Relaxed structures from a DFT study of a free-standing (100) film of 4 cation layers cut from non-polar orthorhombic (Pbcn) ZrO2; indexed on a 5.0 × 5.6 × 5.2 Å cell, bare

They can include metastable forms, forms that only their symmetry keeps from distorting, and reference structures, such as a clean host or a free molecule. Many lattices were held, and may come from another functional. Learned potentials proposed many of the starting structures, and made any amorphous part.

A film (16 O and 8 Zr atoms), relaxed in r2SCAN+rVV10:
24
Lattice="5.183 0 0 0 5.615 0 0 0 23.2" pbc="T T F"
O 2.692 0.24 6.978
O 2.28 3.048 6.978
Zr 3.381 1.828 8.019
Zr 1.592 4.636 8.02
O 5.108 0.254 8.756
O 5.046 3.061 8.755
O 2.442 0.59 9.469
O 2.529 3.397 9.469
Zr 0.899 1.863 10.215
Zr 4.07 4.671 10.216
O 4.716 0.822 11.268
O 0.254 3.63 11.267
O 2.123 1.976 11.933
O 2.845 4.784 11.933
Zr 3.49 0.936 12.985
Zr 1.479 3.743 12.984
O 5.034 2.209 13.732
O 5.12 5.017 13.731
O 2.517 2.545 14.444
O 2.454 5.353 14.445
Zr 0.789 0.973 15.181
Zr 4.184 3.78 15.181
O 0.104 2.561 16.222
O 4.87 5.369 16.222

A film (16 O and 8 Zr atoms), relaxed in r2SCAN+rVV10:
24
Lattice="5.183 0 0 0 5.615 0 0 0 23.5" pbc="T T F"
O 5.177 5.55 7.01
O 4.761 2.792 7.088
Zr 4.11 1.164 8.08
Zr 0.665 4.058 8.139
O 2.257 0.631 8.911
O 2.331 3.343 9.33
O 5.006 2.396 9.49
O 4.834 5.215 9.511
Zr 1.406 1.576 10.508
Zr 3.837 3.835 10.681
O 3.116 2.05 11.56
O 0.534 3.439 11.617
O 0.475 0.597 12.142
O 3.017 4.991 12.137
Zr 3.864 1.073 13.22
Zr 1.221 4.473 13.181
O 2.429 2.893 14.036
O 5.004 2.661 14.058
O 2.55 0.115 14.604
O 5.121 5.452 14.575
Zr 1.318 1.81 15.418
Zr 3.892 3.764 15.434
O 2.809 2.464 16.49
O 0.227 3.125 16.474
